Relaxed surfaces of Ag (Fm-3m)

Miller indices refer to the conventional cell with roughly a = 4.1 Å. A slab's termination, or an adsorbate's site, needn't be the most stable one. Unless it was free, the lattice is the bulk crystal's, which may come from another functional.

A (111) slab with O added as an adsorbate (Ag28O), relaxed in RPBE with the first 14 atoms held:
29
Lattice="-1.4888 7.7359 0 -7.4439 2.5786 0 0 0 21.6935" pbc="T T F"
Ag 0 0 5.966
Ag -4.466 2.579 5.966
Ag -1.489 2.579 5.966
Ag -5.955 5.157 5.966
Ag -2.978 5.157 5.966
Ag -7.444 7.736 5.966
Ag -4.466 7.736 5.966
Ag -2.978 1.719 8.387
Ag -7.444 4.298 8.387
Ag -4.466 4.298 8.387
Ag -1.489 4.298 8.387
Ag -5.955 6.876 8.387
Ag -2.978 6.876 8.387
Ag -7.444 9.455 8.387
Ag -1.499 0.872 10.806
Ag -5.936 3.421 10.815
Ag -2.983 3.423 10.806
Ag -7.468 6.009 10.815
Ag -4.461 6.042 10.815
Ag -1.489 6.017 10.786
Ag -5.939 8.598 10.806
Ag -5.955 5.157 13.181
Ag -2.972 5.169 13.187
Ag -7.457 7.735 13.187
Ag -8.925 10.303 13.187
Ag -4.561 2.622 13.291
Ag -1.403 2.639 13.291
Ag -4.457 7.632 13.291
O -2.978 1.719 14.446

A (111) slab with O added as an adsorbate (Ag28O), relaxed in RPBE with the first 14 atoms held:
29
Lattice="-1.4888 7.7359 0 -7.4439 2.5786 0 0 0 21.6935" pbc="T T F"
Ag 0 0 5.966
Ag -4.466 2.579 5.966
Ag -1.489 2.579 5.966
Ag -5.955 5.157 5.966
Ag -2.978 5.157 5.966
Ag -7.444 7.736 5.966
Ag -4.466 7.736 5.966
Ag -2.978 1.719 8.387
Ag -7.444 4.298 8.387
Ag -4.466 4.298 8.387
Ag -1.489 4.298 8.387
Ag -5.955 6.876 8.387
Ag -2.978 6.876 8.387
Ag -7.444 9.455 8.387
Ag -1.489 0.86 10.821
Ag -5.964 3.416 10.802
Ag -2.954 3.442 10.802
Ag -7.47 6.002 10.8
Ag -4.481 6.035 10.802
Ag -1.488 6.047 10.8
Ag -5.93 8.58 10.8
Ag -4.479 2.589 13.182
Ag -2.98 5.141 13.182
Ag -5.939 5.163 13.182
Ag -7.444 7.736 13.159
Ag -1.5 2.678 13.311
Ag -4.547 7.677 13.311
Ag -8.841 10.274 13.311
O -1.489 0.86 14.483

A (111) slab with O2H added as an adsorbate (Ag28HO2), relaxed in RPBE with the first 14 atoms held:
31
Lattice="-1.4888 7.7359 0 -7.4439 2.5786 0 0 0 21.6935" pbc="T T F"
Ag 0 0 5.966
Ag -4.466 2.579 5.966
Ag -1.489 2.579 5.966
Ag -5.955 5.157 5.966
Ag -2.978 5.157 5.966
Ag -7.444 7.736 5.966
Ag -4.466 7.736 5.966
Ag -2.978 1.719 8.387
Ag -7.444 4.298 8.387
Ag -4.466 4.298 8.387
Ag -1.489 4.298 8.387
Ag -5.955 6.876 8.387
Ag -2.978 6.876 8.387
Ag -7.444 9.455 8.387
Ag -1.502 0.873 10.816
Ag -5.944 3.427 10.8
Ag -2.983 3.417 10.821
Ag -7.458 6.013 10.801
Ag -4.463 6.036 10.804
Ag -1.489 6.017 10.779
Ag -5.939 8.599 10.817
Ag -4.575 2.629 13.24
Ag -1.378 2.625 13.241
Ag -5.948 5.157 13.199
Ag -2.965 5.155 13.185
Ag -4.471 7.632 13.236
Ag -7.459 7.744 13.187
Ag -1.498 7.718 13.186
O -2.982 1.71 14.723
O -2.995 1.466 16.191
H -2.985 2.385 16.519

A (111) slab with O2H added as an adsorbate (Ag28HO2), relaxed in RPBE with the first 14 atoms held:
31
Lattice="-1.4888 7.7359 0 -7.4439 2.5786 0 0 0 21.6935" pbc="T T F"
Ag 0 0 5.966
Ag -4.466 2.579 5.966
Ag -1.489 2.579 5.966
Ag -5.955 5.157 5.966
Ag -2.978 5.157 5.966
Ag -7.444 7.736 5.966
Ag -4.466 7.736 5.966
Ag -2.978 1.719 8.387
Ag -7.444 4.298 8.387
Ag -4.466 4.298 8.387
Ag -1.489 4.298 8.387
Ag -5.955 6.876 8.387
Ag -2.978 6.876 8.387
Ag -7.444 9.455 8.387
Ag -1.463 0.843 10.808
Ag -5.963 3.424 10.815
Ag -2.989 3.427 10.792
Ag -7.448 6.046 10.811
Ag -4.468 6.021 10.772
Ag -1.484 6.014 10.812
Ag -5.968 8.604 10.821
Ag -4.407 2.616 13.222
Ag -1.489 2.558 13.191
Ag -3.027 5.146 13.167
Ag -5.961 5.171 13.181
Ag -4.471 7.719 13.183
Ag -0.043 0.024 13.252
Ag -7.46 7.666 13.254
O -8.076 9.072 15.02
O -5.328 1.942 15.559
H -5.702 2.656 16.11
